Relaxed structures: amorphous Al48Si30B22 oxynitride with 29% N

A learned potential made each cell by melting and quenching, and DFT then relaxed it at 0 K.

A cell of the glass, with its volume free (Al20B9N17O42Si12), relaxed in r2SCAN+rVV10:
100
Lattice="10.3651 0 0 0 10.3651 0 0 0 10.3651" pbc="T T T"
Si 3.763 6.812 0.026
O 9.059 8.502 0.11
Al 1.281 6.157 0.221
O 4.259 1.249 0.289
N 5.683 4.221 0.395
Al 10.202 3.158 0.469
Al 10.321 9.6 0.554
O 6.745 0.112 0.686
Si 5.117 10.328 0.667
O 3.015 5.613 0.909
N 5.145 7.029 0.986
O 9.358 0.599 1.062
O 0.995 2.035 1.087
O 8.346 6.188 1.112
Si 7.889 0.703 1.605
O 7.469 2.321 1.744
Al 4.359 4.581 1.676
O 3.412 3.122 1.828
N 0.531 6.535 1.875
O 9.418 4.104 2.05
O 0.81 9.021 2.043
Si 2.091 2.275 2.194
Si 9.442 5.778 2.233
O 4.783 9.908 2.241
B 0.938 7.724 2.525
O 2.41 0.758 2.812
Al 5.453 6.921 2.75
Al 8.23 3.225 3.069
O 5.276 5.115 3.135
N 7.031 7.795 3.216
B 7.268 9.095 3.166
N 7.822 10.322 3.176
O 1.259 3.058 3.331
Al 3.997 0.432 3.576
Al 1.505 9.791 3.698
N 8.985 6.223 3.836
O 1.558 7.88 3.797
B 8.066 7.283 4.148
O 4.312 7.364 4.101
O 8.976 2.086 4.177
O 4.486 1.93 4.29
O 2.261 5.222 4.351
O 0.017 10.231 4.417
Si 8.914 0.473 4.5
O 7.469 3.943 4.506
Si 1.471 3.886 4.67
Al 2.665 6.83 4.717
Al 5.842 4.613 4.815
O 10.235 4.444 4.933
O 2.99 9.898 4.891
B 9.789 5.805 4.984
O 8.238 8.01 5.276
O 6.03 6.285 5.406
B 4.803 6.816 5.358
Al 8.795 3.294 5.694
O 8.141 0.178 5.835
Si 3.991 2.455 5.793
N 2.169 2.737 5.766
N 4.786 3.913 6.135
N 9.983 6.568 6.15
N 3.674 6.644 6.273
B 9.136 7.72 6.301
B 1.103 2.037 6.442
N 10.141 2.411 6.665
Al 3.147 10.283 6.679
N 4.431 1.188 6.874
O 7.628 2.363 7.032
O 1.534 0.741 7.077
O 8.863 4.38 7.328
O 9.125 8.47 7.419
O 5.379 8.691 7.407
Al 4.027 4.923 7.529
Al 8.385 10.032 7.465
Al 6.1 1.583 7.562
Al 10.113 5.579 7.709
O 1.331 4.826 7.773
Al 4.063 7.625 7.754
O 2.801 8.932 7.903
Si 8.978 2.762 7.996
O 6.793 10.337 8.219
O 9.442 0.715 8.427
Si 0.708 0.758 8.549
B 5.754 9.429 8.466
N 3.433 3.634 8.762
Si 1.811 3.753 8.904
N 4.504 6.26 8.885
O 1.035 2.295 8.998
O 6.082 2.341 9.127
O 7.388 6.651 9.217
B 2.073 8.821 9.169
O 10.055 6.356 9.355
N 1.177 9.857 9.539
N 8.796 3.081 9.676
O 5.042 9.357 9.663
Al 4.554 2.819 9.906
Al 6.005 5.965 10.036
N 2.315 7.632 9.96
Si 8.696 7.011 10.064
Al 7.112 3.118 10.349
O 1.032 4.39 10.263

A cell of the glass, with its volume free (Al20B9N17O42Si12), relaxed in r2SCAN+rVV10:
100
Lattice="10.3394 0 0 0 10.3394 0 0 0 10.3394" pbc="T T T"
Al 9.248 6.828 0.026
O 10.266 1.58 0.118
Si 1.58 4.779 0.148
O 4.934 0.699 0.308
O 10.319 4.665 0.31
O 4.389 4.035 0.567
O 1.988 3.288 0.798
Al 9.792 3.118 0.95
N 7.96 2.827 0.99
N 6.195 9.007 1.111
O 2.339 0.558 1.205
B 5.124 10.004 1.163
O 2.027 5.799 1.376
Al 7.54 4.704 1.466
Al 0.679 1.017 1.602
N 4.487 6.575 1.558
O 9.977 9.938 1.6
B 2.778 9.629 1.698
N 1.969 8.471 1.818
O 9.585 7.127 1.922
O 4.098 9.538 2
Si 2.859 7.035 2.075
Si 5.832 7.581 2.07
B 1.738 3.178 2.171
O 7.124 6.506 2.174
Si 6.994 2.365 2.313
O 6.165 3.811 2.323
Al 4.467 4.432 2.269
Al 0.246 8.505 2.414
N 0.433 2.621 2.553
O 5.944 1.211 2.752
N 8.767 4.69 2.928
O 2.781 3.535 3.013
Si 8.595 6.33 3.073
O 7.989 2.08 3.642
O 2.913 6.967 3.754
N 5.553 7.816 3.75
Al 9.381 3.295 3.97
O 4.677 4.878 3.988
O 0.233 8.442 4.238
B 6.015 8.874 4.403
Al 6.479 1.171 4.459
O 2.059 1.359 4.489
Al 4.452 6.541 4.541
N 8.565 7.045 4.578
Al 2.131 3.06 4.691
O 2.59 9.389 4.732
O 0.609 4.024 4.821
B 9.522 7.986 5.092
Al 1.811 7.882 5.153
N 6.41 9.847 5.198
B 2.35 0.274 5.266
O 5.79 2.458 5.431
O 1.282 6.227 5.427
Al 4.813 4.037 5.556
B 0.468 5.23 5.558
O 8.767 3.05 5.81
O 3.136 3.548 6.105
O 4.427 5.971 6.2
Al 8.243 6.76 6.433
O 6.302 4.505 6.469
O 9.774 5.235 6.525
O 6.438 7.294 6.541
N 9.427 8.168 6.511
O 2.375 0.425 6.635
Al 7.12 2.908 6.696
Al 5.962 9.004 6.868
O 4.274 8.932 7.029
Si 9.602 3.656 7.127
O 7.384 1.283 7.262
Si 5.78 5.887 7.3
N 1.776 8.122 7.284
O 0.704 3.033 7.404
Si 2.879 9.494 7.566
Al 2.323 3.577 7.781
O 7.642 5.946 7.893
Si 0.091 8.441 7.861
B 7.383 0.416 8.292
N 8.406 3.687 8.347
N 6.74 9.537 8.39
N 4.935 5.218 8.644
O 10.237 9.856 8.583
Si 1.837 6.84 8.668
O 3.436 2.655 8.92
B 8.021 5.043 8.89
N 2.039 5.087 8.869
O 5.988 2.772 9.033
O 2.859 10.127 9.028
N 0.203 7.184 9.078
Si 4.741 3.717 9.37
O 8.016 0.825 9.498
O 5.954 7.375 9.472
Al 7.611 2.526 9.568
O 3.075 7.382 9.552
Si 6.835 8.651 9.842
Al 4.532 6.516 9.914
Al 3.37 1.092 9.976
Al 9.459 10.25 10.083
N 7.955 5.485 10.214
O 8.461 8.499 10.164

A cell of the glass, with its volume free (Al18B9N17O41Si13), relaxed in r2SCAN+rVV10:
98
Lattice="10.2609 0 0 0 10.2609 0 0 0 10.2609" pbc="T T T"
O 5.784 5.892 0.137
O 5.142 10.198 0.298
B 7.428 3.274 0.456
N 1.63 0.219 0.579
Al 6.827 0.316 0.562
B 2.074 1.58 0.776
Al 0.122 7.47 0.984
N 10.068 3.078 1.313
N 9.166 6.054 1.305
O 1.728 7.291 1.528
O 6.341 7.962 1.528
Si 5.57 6.526 1.617
N 7.476 3.591 1.796
O 2.505 1.937 1.991
O 4.726 3.768 2.079
O 4.058 6.603 2.058
Al 0.761 9.86 2.092
N 9.646 8.504 2.311
O 7.055 10.063 2.317
O 9.682 0.804 2.368
B 9.837 2.201 2.437
Al 9.163 4.354 2.354
B 6.126 8.954 2.45
Al 3.156 3.367 2.651
Si 6.162 4.04 2.749
O 6.426 5.686 2.694
Si 2.556 6.508 2.651
Al 8.634 7.001 2.821
N 2.119 4.905 3.002
Al 8.663 9.769 3.135
O 5.174 8.908 3.366
O 4.889 1.365 3.657
N 9.536 2.881 3.661
O 1.462 9.77 3.659
O 9.115 5.558 3.849
O 7.542 7.787 3.968
O 2.517 7.33 4.096
B 1.861 4.359 4.298
N 6.065 3.474 4.364
B 5.277 2.292 4.54
O 2.726 3.186 4.463
Al 4.701 10.102 4.483
Si 2.166 8.789 4.68
O 8.906 9.75 4.889
B 6.9 7.33 5.087
Si 9.317 2.38 5.245
O 6.052 6.291 5.16
N 1.043 4.732 5.403
Si 9.686 5.193 5.357
O 3.307 9.656 5.371
O 7.862 1.552 5.665
Al 6.91 3.085 5.93
O 0.977 8.51 5.921
O 5.833 10.159 5.95
N 4.914 2.098 6.004
N 0.252 1.477 6.05
Al 3.366 3.02 6.103
N 8.751 3.905 6.147
Al 7.599 9.869 6.099
Al 10.192 9.955 6.142
O 9.727 6.639 6.185
Al 4.803 6.009 6.296
O 7.158 8.023 6.302
O 3.618 4.741 6.467
B 0.671 7.214 6.563
B 5.156 0.879 6.745
O 4.037 7.451 6.806
Al 1.884 4.9 7.062
O 2.065 2.994 7.35
O 8.922 9.529 7.441
N 1.578 6.679 7.472
Si 0.843 1.832 7.601
O 6.869 2.896 7.685
O 5.875 5.772 7.821
Al 6.723 7.358 7.928
O 1.294 0.301 8.045
Al 8.529 3.346 8.049
N 4.916 0.78 8.129
Si 3.045 7.375 8.085
N 9.928 2.402 8.661
O 5.736 8.476 8.703
Al 5.645 2.316 8.843
O 8.281 7.196 8.853
O 3.53 6.077 9.014
N 3.081 8.847 8.98
Si 8.968 8.825 8.998
Si 4.675 9.617 9.108
O 4.731 3.728 9.176
Si 4.936 5.296 9.165
O 0.194 4.802 9.392
Si 1.567 9.597 9.409
O 7.939 4.134 9.64
N 0.242 8.473 9.591
Al 8.928 5.648 9.849
O 8.021 9.756 9.881
O 1.916 2.578 10.034
Si 0.395 3.234 10.008
O 6.828 2.063 10.232

A cell of the glass, with its volume free (Al20B9N17O42Si12), relaxed in r2SCAN+rVV10:
100
Lattice="10.2843 0 0 0 10.2843 0 0 0 10.2843" pbc="T T T"
Al 1.896 0.146 0.027
N 4.342 7.161 0.023
O 3.069 2.939 0.084
Al 2.522 7.328 0.079
Al 6.76 10.031 0.34
O 7.976 8.732 0.444
N 7.61 1.415 0.483
Si 4.607 8.699 0.707
O 6.823 6.114 0.8
N 2.94 9.146 0.959
O 0.851 4.017 1.186
O 1.571 6.522 1.191
O 6.915 3.462 1.331
B 7.916 2.409 1.502
Al 2.189 2.791 1.524
N 1.408 0.994 1.663
N 5.668 9.47 1.744
Si 6.962 5.009 1.979
O 9.084 7.241 1.952
Al 8.355 8.838 2.195
Al 1.697 5.255 2.283
N 9.012 2.636 2.409
Si 10.206 1.353 2.514
Si 2.441 9.782 2.496
O 9.189 0.089 2.628
N 8.494 5.061 2.681
N 2.792 3.874 2.818
O 5.777 5.134 3.005
B 8.892 6.408 3.019
B 9.139 3.932 3.241
O 1.618 8.629 3.347
N 3.567 0.284 3.444
O 3.656 6.898 3.51
Al 5.467 10.073 3.491
N 7.39 9.085 3.782
O 6.443 1.357 3.853
O 1.176 6.007 3.926
O 0.562 1.596 3.989
Al 8.088 0.504 4.243
Si 2.266 7.35 4.217
Al 5.036 6.078 4.252
O 8.844 6.911 4.281
Si 3.066 3.613 4.406
N 9.85 4.111 4.492
B 3.041 0.902 4.633
Si 7.54 7.777 4.825
O 3.587 2.169 4.944
B 0.639 0.681 5.025
B 0.666 5.033 4.997
O 8.329 2.395 5.145
O 4.143 4.709 5.142
O 9.645 0.118 5.315
O 1.771 4.045 5.293
O 5.159 9.645 5.259
Al 6.601 2.291 5.389
N 6.265 6.819 5.377
N 1.935 0.382 5.497
B 9.503 3.113 5.476
N 2.456 7.568 5.844
O 7.181 0.432 6.064
B 5.825 10.246 6.216
O 0.524 5.549 6.405
O 8.113 8.178 6.388
Al 2.012 9.186 6.533
O 10.178 2.844 6.632
N 5.855 3.459 6.612
Al 8.718 9.828 6.719
Si 4.39 4.352 6.796
Al 7.135 6.745 7.044
Al 1.302 3.867 7.082
O 7.926 5.167 7.231
O 5.28 0.489 7.348
O 0.45 9.004 7.339
O 3.064 3.71 7.423
Al 3.329 7.143 7.387
O 4.571 5.865 7.506
O 3.461 8.938 7.729
Si 6.985 4.008 7.766
Al 0.487 6.294 8.025
Si 4.258 10.192 8.441
O 7.63 2.701 8.499
N 8.763 10.186 8.477
O 2.044 6.95 8.633
O 0.782 4.627 8.698
O 6.931 7.049 8.77
Si 9.955 9.026 8.787
O 9.592 7.383 8.906
N 3.002 0.862 9.058
O 6.078 4.435 9.148
Al 8.76 1.529 9.231
O 5.048 1.935 9.576
B 3.69 2.004 9.639
Al 5.676 6.161 9.637
O 5.294 9.543 9.573
O 10.055 2.524 9.772
Al 6.44 2.805 9.966
O 0.611 9.348 10.017
Si 10.26 4.115 10.051
O 9.047 5.157 10.155
Al 8.312 6.872 10.203

A cell of the glass, with its volume free (Al20B9N17O42Si12), relaxed in r2SCAN+rVV10:
100
Lattice="10.382 0 0 0 10.382 0 0 0 10.382" pbc="T T T"
N 3.099 0.582 0.028
O 7.877 5.912 0.105
Al 10.362 8.673 0.21
N 5.875 0.03 0.259
O 0.161 4.706 0.337
Al 9.411 3.304 0.433
N 9.11 9.9 0.463
B 6.279 9.086 0.56
O 3.925 7.228 1.014
O 10.21 7.171 1.096
Al 4.479 0.605 1.229
N 2.479 3.073 1.287
B 7.508 5.152 1.277
N 9.66 1.791 1.446
O 8.136 4.006 1.44
B 9.057 0.504 1.467
Al 1.421 4.553 1.568
O 6.492 8.57 1.806
O 6.56 5.657 2.117
O 1.936 6.164 2.428
Si 3.398 7.104 2.51
B 9.938 2.57 2.601
N 4.219 1.632 2.653
N 0.388 3.662 2.723
N 8.332 0.214 2.813
Si 2.595 2.16 2.787
Al 0.313 7.037 2.81
O 6.763 2.037 2.937
O 1.706 0.821 2.983
O 3.095 8.58 3.01
Si 7.136 9.27 3.107
B 7.967 1.594 3.253
O 0.456 8.747 3.329
O 4.456 6.356 3.474
Si 5.816 5.466 3.57
Si 5.346 2.354 3.651
O 5.264 3.962 3.81
Al 1.99 9.647 3.791
N 8.986 2.458 3.873
O 5.832 9.847 3.866
N 9.695 6.022 3.975
N 8.197 8.344 4.015
Al 9.873 4.249 4.12
Al 9.494 9.661 4.063
O 2.516 3.028 4.223
Si 8.367 6.807 4.652
N 6.892 5.902 4.83
B 9.889 1.909 4.882
N 5.309 1.689 5.228
N 10.003 0.595 5.269
B 1.772 2.751 5.328
O 0.335 3.049 5.332
Si 5.823 0.01 5.411
O 2.034 9.711 5.479
O 7.373 0.099 5.828
O 8.642 6.878 6.339
O 4.936 9.386 6.285
O 2.182 2.045 6.381
Al 0.939 0.023 6.61
Si 5.583 2.62 6.61
Al 7.02 6.075 6.646
O 4.048 6.395 6.673
B 3.691 5.087 6.785
Al 8.719 0.298 6.904
O 7.208 2.824 6.907
N 4.665 3.992 7.031
O 2.304 4.819 6.951
O 1.292 7.323 7.129
O 9.856 9.276 7.097
Al 4.657 7.964 7.181
Al 9.943 7.541 7.429
O 10.109 1.263 7.655
O 5.028 1.376 7.714
Al 3.248 1.668 7.672
O 6.252 7.283 7.665
Si 1.497 5.92 7.897
O 2.32 0.137 7.982
O 7.368 5.106 8.107
O 10.276 5.761 8.333
O 7.62 0.199 8.42
Si 7.561 3.461 8.431
B 10.151 2.151 8.681
O 3.823 8.429 8.821
N 9.058 3.002 9.034
Al 4.799 3.943 8.967
Al 6.215 1.099 9.149
O 3.295 2.877 9.068
O 9.301 7.856 9.179
O 2.32 5.936 9.296
Al 6.63 6.488 9.279
Si 2.718 9.668 9.33
N 6.278 2.95 9.416
O 0.911 2.168 9.499
O 5.029 5.666 9.505
Al 8.151 9.268 9.456
Al 3.683 6.838 9.78
O 6.712 8.251 9.889
Al 9.685 6.11 10.049
O 1.548 8.789 9.951
Si 2.349 2.16 10.266

A cell of the glass, with its volume free (Al20B9N17O42Si12), relaxed in r2SCAN+rVV10:
100
Lattice="10.5353 0 0 0 10.5353 0 0 0 10.5353" pbc="T T T"
O 8.954 3.37 0.367
N 1.177 4.411 0.385
N 4.253 4.776 0.359
N 3.088 1.917 0.538
O 1.728 7.143 0.531
B 4.841 5.952 0.647
O 8.464 8.084 0.629
Al 9.285 9.637 0.732
N 5.644 6.982 0.832
Al 2.831 3.741 0.861
Si 7.712 4.249 0.981
N 0.587 9.619 1.124
O 5.638 1.669 1.234
Al 10.531 3.217 1.224
O 8.174 5.766 1.207
Si 1.223 8.193 1.697
O 0.31 1.646 1.823
Al 0.902 5.591 1.857
B 2.948 1.845 1.957
O -0.001 7.148 2.2
Si 0.923 0.269 2.288
O 7.071 3.568 2.273
O 2.661 0.481 2.519
O 7.77 1.056 2.538
Si 6.497 2.05 2.529
Al 8.766 7.619 2.489
Al 5.565 7.815 2.49
O 4.956 9.445 2.464
O 8.79 9.523 2.479
N 2.846 3.071 2.617
O 10.412 4.333 2.715
N 2.53 8.298 2.828
N 2.367 5.753 3.03
B 8.303 0.031 3.217
B 3.055 6.987 3.227
O 7.11 7.486 3.236
Si 3.557 9.682 3.225
O 4.415 7.051 3.709
O 0.624 10.214 3.739
Si 2.854 4.268 3.804
O 5.803 1.993 3.958
O 9.671 2.308 4.376
O 9.256 7.743 4.389
Al 10.394 3.885 4.471
N 8.595 0.052 4.635
N 4.26 4.449 4.661
Al 10.071 9.295 4.725
O 3.81 10.024 4.756
O 1.63 3.752 4.916
B 8.952 1.441 5.037
Al 7.594 7.272 4.979
Al 5.163 3.035 5.19
Al 4.845 6.056 5.236
O 9.64 4.742 5.784
N 6.582 6.047 5.804
O 3.858 2.054 5.937
Al 4.346 0.369 6.145
O 7.278 8.569 6.137
O 8.44 1.632 6.319
Al 7.755 10.238 6.291
Al 2.342 2.871 6.353
N 0.255 9.64 6.366
B 0.878 0.283 6.497
O 6.171 0.624 6.545
O 3.608 6.454 6.452
O 6.298 3.265 6.564
N 1.224 1.526 6.888
Si 7.024 1.969 7.146
B 9.583 4.863 7.137
Al 6.784 5.314 7.447
O 3.65 10.305 7.573
O 2.542 4.09 7.663
Si 3.501 5.508 7.727
O 8.377 4.371 7.84
O 10.516 5.411 7.934
Al 7.087 8.309 7.921
Al 10.213 9.439 8.13
N 8.294 9.8 8.108
B 0.537 1.602 8.268
N 5.07 5.091 8.265
O 5.486 8.588 8.402
N 7.633 1.746 8.692
O 7.421 6.756 8.723
O 0.243 0.393 8.816
N 0.146 2.842 8.811
O 2.392 6.136 8.837
Si 4.25 9.5 8.812
Al 1.074 4.448 8.925
O 0.452 8.104 8.937
B 8.112 0.415 9.081
Al 8.895 3.045 9.067
O 4.947 2.556 9.355
Si 1.86 7.569 9.467
O 3.062 8.61 9.452
Si 5.226 4.121 9.611
O 4.789 10.507 9.971
O 6.768 4.317 10.177
O 8.487 0.285 10.369
Si 4.6 1.453 10.528
Al 7.383 6.867 10.516
